Relaxed surfaces of WLa3O6Cl3 (P63/m)

Miller indices refer to the conventional cell with roughly a = 9.4 Å, c = 5.4 Å. A slab's termination, or an adsorbate's site, needn't be the most stable one. Unless it was free, the lattice is the bulk crystal's, which may come from another functional.

A (10-10) slab (12 Cl, 12 La, 24 O and 4 W atoms), relaxed in r2SCAN+rVV10:
52
Lattice="5.4247 0 0 0 9.3984 0 0 0 31.1328" pbc="T T F"
Cl 4.068 7.056 7.57
La 1.356 8.11 8.46
O 2.784 0.532 8.841
O 5.353 0.532 8.841
Cl 4.068 3.366 8.937
Cl 1.356 5.333 9.235
La 1.356 2.347 9.982
W 4.068 0.038 10.128
O 2.829 7.921 10.395
O 5.308 7.921 10.395
La 4.068 5.719 10.684
O 2.835 0.952 11.32
O 5.302 0.952 11.32
O 0.123 3.771 11.693
O 2.589 3.771 11.693
La 1.356 8.353 12.32
O 0.119 6.159 12.591
O 2.594 6.159 12.591
W 1.356 4.706 12.843
La 4.068 2.334 13.004
Cl 4.068 8.719 13.633
Cl 1.356 1.364 14.021
O 0.12 4.185 14.231
O 2.592 4.185 14.231
La 4.068 6.011 14.827
Cl 1.356 7.347 15.172
Cl 4.068 2.051 15.961
La 1.356 3.387 16.306
O 2.833 5.213 16.902
O 5.304 5.213 16.902
Cl 4.068 8.034 17.111
Cl 1.356 0.679 17.5
La 1.356 7.065 18.129
W 4.068 4.693 18.29
O 2.831 3.239 18.541
O 5.306 3.239 18.541
La 4.068 1.046 18.812
O 2.836 5.628 19.439
O 5.301 5.628 19.439
O 0.122 8.446 19.812
O 2.59 8.446 19.812
La 1.356 3.679 20.449
O 0.117 1.477 20.737
O 2.596 1.477 20.737
W 1.356 9.36 21.004
La 4.068 7.051 21.151
Cl 4.068 4.066 21.898
Cl 1.356 6.032 22.196
O 0.072 8.866 22.292
O 2.64 8.866 22.292
La 4.068 1.288 22.673
Cl 1.356 2.342 23.563

A (11-20) slab (18 Cl, 18 La, 36 O and 6 W atoms), relaxed in r2SCAN+rVV10:
78
Lattice="5.4247 0 0 0 16.2785 0 0 0 31.7232" pbc="T T F"
Cl 4.068 1.888 7.772
Cl 1.356 15.905 8.363
La 1.356 2.398 9.07
O 0.072 13.413 9.753
O 2.641 13.413 9.753
La 4.068 15.562 9.848
Cl 1.356 10.266 10.09
O 2.782 3.82 10.302
O 5.355 3.82 10.302
La 4.068 11.637 10.331
O 2.833 1.312 10.674
O 5.304 1.312 10.674
W 1.356 13.619 11.119
W 4.068 2.771 11.185
O 0.122 14.999 11.702
O 2.59 14.999 11.702
Cl 4.068 6.187 11.825
O 0.118 12.434 12.101
O 2.594 12.434 12.101
La 1.356 4.84 12.206
Cl 4.068 9.67 12.431
La 1.356 0.737 12.55
O 2.834 2.972 12.676
O 5.303 2.972 12.676
Cl 1.356 7.756 13.109
La 1.356 10.691 13.46
La 4.068 13.749 13.561
Cl 4.068 0.401 13.875
O 0.125 5.21 14.431
O 2.588 5.21 14.431
La 4.068 7.371 14.52
Cl 1.356 14.706 14.513
La 4.068 3.322 14.817
O 2.832 11.978 14.888
O 5.305 11.978 14.888
Cl 1.356 1.976 15.215
O 2.83 9.453 15.307
O 5.307 9.453 15.307
W 4.068 10.83 15.829
W 1.356 5.448 15.895
O 0.117 6.825 16.416
O 2.595 6.825 16.416
Cl 4.068 14.303 16.508
O 0.12 4.301 16.836
O 2.592 4.301 16.836
La 1.356 12.957 16.906
Cl 4.068 1.572 17.21
La 1.356 8.908 17.203
O 2.837 11.069 17.293
O 5.3 11.069 17.293
Cl 1.356 15.878 17.848
La 1.356 2.529 18.163
La 4.068 5.587 18.263
Cl 4.068 8.523 18.614
O 0.122 13.307 19.048
O 2.591 13.307 19.048
La 4.068 15.541 19.173
Cl 1.356 6.609 19.293
La 4.068 11.438 19.517
O 2.831 3.845 19.623
O 5.306 3.845 19.623
Cl 1.356 10.092 19.899
O 2.835 1.28 20.021
O 5.302 1.28 20.021
W 1.356 13.508 20.538
W 4.068 2.659 20.605
O 0.121 14.966 21.05
O 2.591 14.966 21.05
La 1.356 4.641 21.393
O 0.07 12.459 21.421
O 2.642 12.459 21.421
Cl 4.068 6.013 21.633
La 1.356 0.717 21.875
O 2.784 2.866 21.97
O 5.353 2.866 21.97
La 4.068 13.881 22.653
Cl 4.068 0.374 23.36
Cl 1.356 14.391 23.952

A (12-30) slab (24 Cl, 24 La, 48 O and 8 W atoms), relaxed in r2SCAN+rVV10 with the first 58 atoms held:
104
Lattice="5.4247 0 0 0 24.8659 0 0 0 30.8422" pbc="T T F"
La 1.356 19.832 12.037
Cl 1.356 10.93 12.05
La 1.356 1.362 12.243
La 4.068 16.399 12.446
Cl 4.068 6.831 12.639
La 4.068 22.795 12.652
O 2.832 3.515 12.798
O 5.305 3.515 12.798
La 1.356 5.447 12.754
W 1.356 14.209 13.37
Cl 4.068 0.77 13.499
O 2.832 18.275 13.624
O 5.305 18.275 13.624
O 2.832 20.837 13.688
O 5.305 20.837 13.688
Cl 1.356 23.586 13.793
Cl 4.068 10.16 13.973
O 0.119 12.91 14.077
O 2.593 12.91 14.077
O 0.119 15.471 14.142
O 2.593 15.471 14.142
Cl 1.356 8.111 14.267
W 4.068 19.537 14.396
La 4.068 3.433 15.012
O 0.119 5.366 14.968
O 2.593 5.366 14.968
Cl 1.356 2.05 15.127
La 1.356 10.952 15.114
La 1.356 17.348 15.32
La 4.068 7.518 15.523
La 4.068 13.914 15.729
Cl 4.068 22.816 15.715
La 1.356 21.433 15.83
O 2.832 19.5 15.875
O 5.305 19.5 15.875
W 1.356 5.328 16.447
Cl 4.068 16.755 16.575
O 2.832 9.395 16.7
O 5.305 9.395 16.7
O 2.832 11.956 16.765
O 5.305 11.956 16.765
Cl 1.356 14.706 16.869
Cl 4.068 1.28 17.049
O 0.119 4.029 17.154
O 2.593 4.029 17.154
O 0.119 6.591 17.218
O 2.593 6.591 17.218
Cl 1.356 24.096 17.343
W 4.068 10.657 17.472
O 0.119 21.351 18.044
O 2.593 21.351 18.044
La 4.068 19.419 18.088
La 1.356 2.071 18.19
Cl 1.356 18.035 18.203
La 1.356 8.467 18.396
La 4.068 23.504 18.599
La 4.068 5.034 18.805
Cl 4.068 13.935 18.792
Cl 4.068 3.39 7.782
Cl 1.356 1.037 7.96
Cl 1.356 20.046 8.591
O 0.072 23.177 8.859
O 2.64 23.177 8.859
La 4.068 21.33 9.095
La 1.356 3.648 9.164
La 4.068 0.424 9.347
W 1.356 23.13 10.237
O 2.835 2.271 10.519
O 5.302 2.271 10.519
O 2.782 4.81 10.642
O 5.355 4.81 10.642
Cl 4.068 18.975 10.786
O 0.118 21.778 10.991
O 2.595 21.778 10.991
Cl 1.356 17.009 11.146
O 0.122 24.379 11.06
O 2.59 24.379 11.06
W 4.068 3.612 11.304
O 0.083 14.235 11.954
O 2.63 14.235 11.954
La 4.068 12.435 12.191
La 1.356 12.431 18.652
O 2.795 10.631 18.888
O 5.342 10.631 18.888
W 1.356 21.254 19.539
Cl 4.068 7.856 19.696
O 2.835 0.487 19.782
O 5.302 0.487 19.782
O 2.83 3.087 19.851
O 5.307 3.087 19.851
Cl 1.356 5.891 20.057
O 0.07 20.056 20.2
O 2.643 20.056 20.2
O 0.122 22.595 20.323
O 2.59 22.595 20.323
W 4.068 1.735 20.605
La 1.356 24.441 21.495
La 1.356 3.536 21.747
La 4.068 21.218 21.678
O 2.784 1.689 21.983
O 5.353 1.689 21.983
Cl 4.068 4.82 22.251
Cl 4.068 23.829 22.882
Cl 1.356 21.476 23.06

A (21-30) slab (24 Cl, 24 La, 48 O and 8 W atoms), relaxed in r2SCAN+rVV10 with the first 66 atoms held:
104
Lattice="5.4247 0 0 0 24.8659 0 0 0 32.0247" pbc="T T F"
O 0.119 22.772 12.159
O 2.593 22.772 12.159
O 2.832 2.29 12.272
O 5.305 2.29 12.272
La 1.356 0.086 12.556
O 2.832 11.601 12.822
O 5.305 11.601 12.822
O 0.119 20.369 13.049
O 2.593 20.369 13.049
La 4.068 7.019 13.316
O 0.119 4.814 13.6
O 2.593 4.814 13.6
O 2.832 9.198 13.713
O 5.305 9.198 13.713
Cl 4.068 0.002 13.942
W 4.068 10.657 13.961
Cl 4.068 14.191 13.97
Cl 4.068 17.778 13.973
La 4.068 21.915 14.21
La 4.068 3.036 14.358
La 1.356 12.949 14.59
La 1.356 18.936 14.738
Cl 1.356 1.794 14.978
W 1.356 5.328 14.987
Cl 1.356 15.984 15.007
Cl 1.356 23.073 14.976
O 0.119 6.787 15.235
O 2.593 6.787 15.235
O 2.832 11.171 15.349
O 5.305 11.171 15.349
La 1.356 8.966 15.632
O 2.832 20.482 15.899
O 5.305 20.482 15.899
O 0.119 4.384 16.126
O 2.593 4.384 16.126
La 4.068 15.9 16.393
O 0.119 13.695 16.676
O 2.593 13.695 16.676
O 2.832 18.079 16.79
O 5.305 18.079 16.79
Cl 4.068 1.793 17.049
Cl 4.068 8.882 17.018
W 4.068 19.537 17.038
Cl 4.068 23.072 17.046
La 4.068 5.93 17.286
La 4.068 11.917 17.435
La 1.356 21.83 17.667
La 1.356 2.951 17.815
Cl 1.356 -0.002 18.083
Cl 1.356 7.088 18.052
Cl 1.356 10.675 18.055
W 1.356 14.209 18.063
O 0.119 15.668 18.311
O 2.593 15.668 18.311
O 2.832 20.052 18.425
O 5.305 20.052 18.425
La 1.356 17.847 18.708
O 2.832 4.496 18.975
O 5.305 4.496 18.975
O 0.119 13.265 19.202
O 2.593 13.265 19.202
La 4.068 24.78 19.469
O 0.119 22.575 19.752
O 2.593 22.575 19.752
O 2.832 2.094 19.866
O 5.305 2.094 19.866
Cl 4.068 0.283 7.673
Cl 1.356 23.042 8.715
La 1.356 1.045 8.847
O 2.782 2.677 9.789
O 5.355 2.677 9.789
La 4.068 22.983 10.225
O 0.07 20.843 10.549
O 2.642 20.843 10.549
O 2.835 0.278 10.625
O 5.302 0.278 10.625
Cl 4.068 9.228 10.754
W 4.068 1.814 10.852
Cl 4.068 5.336 10.876
La 1.356 4.046 11.488
Cl 1.356 17.83 11.547
La 4.068 19.229 11.468
Cl 1.356 7.124 11.838
W 1.356 21.322 11.847
La 1.356 10.066 11.912
La 4.068 14.8 20.113
W 4.068 3.544 20.177
Cl 4.068 17.742 20.187
Cl 4.068 7.035 20.478
La 4.068 20.82 20.537
La 1.356 5.637 20.557
Cl 1.356 19.53 21.149
W 1.356 23.052 21.173
Cl 1.356 15.638 21.271
O 0.122 24.588 21.4
O 2.59 24.588 21.4
O 2.783 4.022 21.476
O 5.354 4.022 21.476
La 1.356 1.883 21.8
O 0.07 22.189 22.236
O 2.642 22.189 22.236
La 4.068 23.821 23.178
Cl 4.068 1.823 23.309
Cl 1.356 24.583 24.352
